Relaxed surfaces of PbY8Ta3O21 (C2)

Miller indices refer to the conventional cell with roughly a = 10.5 Å, b = 22.7 Å, c = 7.4 Å, beta = 90.2°. A slab's termination, or an adsorbate's site, needn't be the most stable one. Unless it was free, the lattice is the bulk crystal's, which may come from another functional.

A (20-1) slab (126 O, 6 Pb, 18 Ta and 48 Y atoms), relaxed in r2SCAN with the first 81 atoms held:
198
Lattice="14.5339 0 0 3.1508 14.1882 0 0 0 29.1496" pbc="T T F"
O 11.1 4.312 11.945
O 2.512 8.898 12.105
O 8.474 13.589 12.275
O 2.35 1.21 12.736
O 14.01 10.572 12.789
O 10.29 1.725 12.873
O 13.742 4.373 12.91
O 7.991 5.729 12.886
O 15.928 6.347 12.866
O 10.27 7.49 12.865
O 5.136 9.157 12.905
O 7.209 11.078 12.904
O 16.261 12.321 12.93
O 11.163 14.064 12.899
O 4.599 2.896 12.984
Y 15.152 8.447 13.107
Y 9.251 3.738 13.18
Y 12.078 5.905 13.231
Y 3.403 10.585 13.167
Y 6.527 13.228 13.15
Y 6.168 1.153 13.267
O 1.725 3.844 13.589
O 7.601 8.573 13.615
O 13.546 13.333 13.606
O 4.489 12.463 14.048
Ta 2.98 2.39 14.106
O 7.362 2.932 14.082
Y 5.789 4.645 14.106
O 4.458 6.551 14.13
Ta 8.8 7.06 14.106
O 13.363 7.498 14.105
Pb 11.676 9.368 14.106
O 10.217 11.419 14.108
Ta 14.67 11.769 14.106
Pb 17.382 13.946 14.106
O 13.139 1.68 14.164
O 4.127 0.851 14.623
O 10.017 5.562 14.598
O 15.952 10.333 14.606
Y 2.462 5.771 14.945
Y 11.071 1.028 15.046
Y 5.655 8.221 15.033
Y 8.383 10.511 14.982
Y 14.329 3.504 15.062
Y 11.531 12.96 15.105
O 3.824 3.862 15.228
O 10.052 3.029 15.307
O 12.377 4.636 15.309
O 7.325 6.559 15.326
O 16.15 7.848 15.313
O 9.538 8.402 15.348
O 3.915 9.671 15.339
O 7.248 12.467 15.302
O 15.553 13.203 15.283
O 9.649 14.173 15.346
O 13.358 11.385 15.423
O 1.69 2.031 15.477
O 15.103 5.327 15.938
O 9.231 0.523 16.107
O 3.523 13.756 16.24
Y 7.992 2.513 16.254
Ta 10.729 4.709 16.254
Y 13.993 7.328 16.254
Ta 2.181 9.511 16.254
O 6.616 9.901 16.268
Y 5.166 11.906 16.254
Ta 7.95 14.14 16.254
O 6.318 4.154 16.4
O 12.28 8.845 16.569
O 9.306 10.654 17.031
O 3.282 5.828 17.084
O 11.797 0.985 17.181
O 5.2 1.603 17.161
O 14.077 2.746 17.16
O 8.942 4.413 17.2
O 11.015 6.334 17.199
O 5.533 7.577 17.225
O 14.969 9.32 17.194
O 2.713 11.169 17.168
O 6.165 13.817 17.205
O 11.556 12.34 17.279
O 1.157 4.502 7.98
O 7.198 9.175 8.073
O 13.087 13.85 8.074
O 7.203 1.29 8.455
O 6.293 12.249 8.559
O 15.136 7.674 8.724
O 3.953 10.424 8.747
O 9.425 3.206 8.812
O 12.489 5.736 8.916
Y 10.664 1.328 9.029
Y 13.982 4.063 9.015
Y 5.388 8.764 8.971
Y 11.261 13.56 8.969
Y 2.012 6.043 9.056
Y 7.919 10.822 9.07
O 12.319 8.792 9.346
O 6.369 4.1 9.43
O 3.581 13.497 9.425
Ta 7.551 2.636 9.74
O 12.178 2.877 9.716
O 3.551 7.587 9.721
Ta 4.771 11.995 9.657
O 9.733 12.051 9.652
Ta 13.487 7.373 9.757
Pb 4.665 0.064 9.935
Pb 10.671 4.669 9.867
O 9.441 6.349 10.02
Y 16.622 9.495 9.991
O 15.263 11.188 10.014
O 3.341 1.833 10.056
O 8.905 1.049 10.427
O 14.716 5.691 10.418
O 6.058 10.428 10.424
Y 13.256 10.521 10.684
Y 1.452 0.998 10.752
Y 4.567 3.487 10.847
Y 7.334 5.725 10.809
Y 10.519 8.252 10.811
Y 16.348 12.904 10.785
O 11.456 0.261 10.916
O 14.81 3.023 10.887
O 2.636 4.769 10.927
O 6.24 7.779 10.891
O 8.545 9.48 10.942
O 12.308 12.63 10.946
O 6.278 1.899 11.016
O 14.471 8.589 11
O 5.706 13.181 11.04
O 3.455 11.346 11.089
O 8.4 3.739 11.151
O 12.367 6.951 11.292
O 11.311 10.091 11.697
Ta 9.708 0.105 11.949
Y 12.747 2.396 11.945
Ta 15.494 4.731 11.945
O 5.406 5.295 11.862
Y 4.224 7.211 11.93
Ta 6.885 9.489 11.938
Y 10.193 11.997 11.903
O 14.152 0.486 12.016
Y 4.357 3.727 17.382
Y 10.3 8.578 17.375
Y 16.169 13.248 17.441
Y 1.267 1.263 17.456
Y 7.143 5.864 17.482
Y 13.099 10.675 17.602
O 11.458 3.785 17.841
O 2.972 8.608 17.802
O 8.711 13.265 17.867
Y 12.708 14.175 18.227
O 8.22 1.784 18.316
Pb 15.376 4.662 18.27
O 14.061 6.627 18.316
Pb 6.564 9.185 18.262
O 5.607 11.107 18.343
O 2.599 2.705 18.497
Ta 3.908 6.989 18.524
O 8.255 7.914 18.544
Ta 9.948 11.781 18.544
Ta 12.555 2.295 18.584
O 14.264 12.504 18.555
O 5.166 5.466 18.949
O 13.928 0.746 18.952
O 11.135 10.221 19.006
Y 6.312 0.951 19.186
Y 12.197 5.676 19.18
Y 3.574 10.507 19.225
O 5.204 2.921 19.31
O 10.989 7.65 19.309
Y 9.303 3.455 19.441
O 16.935 12.425 19.354
Y 6.805 12.792 19.354
Y 15.144 8.239 19.539
O 10.789 13.319 19.487
O 10.955 1.821 19.553
O 13.311 3.716 19.605
O 4.943 8.535 19.562
O 8.46 11.363 19.649
O 2.449 6.814 19.663
O 7.621 5.433 19.874
O 13.562 10.047 19.96
O 4.386 0.454 20.226
O 10.356 5.214 20.301
O 16.312 9.945 20.314
Ta 6.077 4.179 20.395
Y 9.226 6.965 20.445
Ta 11.937 8.873 20.415
O 4.739 12.563 20.377
Y 3.285 2.231 20.513
Y 15.207 11.75 20.454
Ta 3.332 13.831 20.517
O 7.425 2.891 20.672
O 13.22 7.525 20.679
O 1.381 1.1 20.821
O 4.79 3.994 21.667
O 10.629 8.653 21.668
O 16.548 13.363 21.706
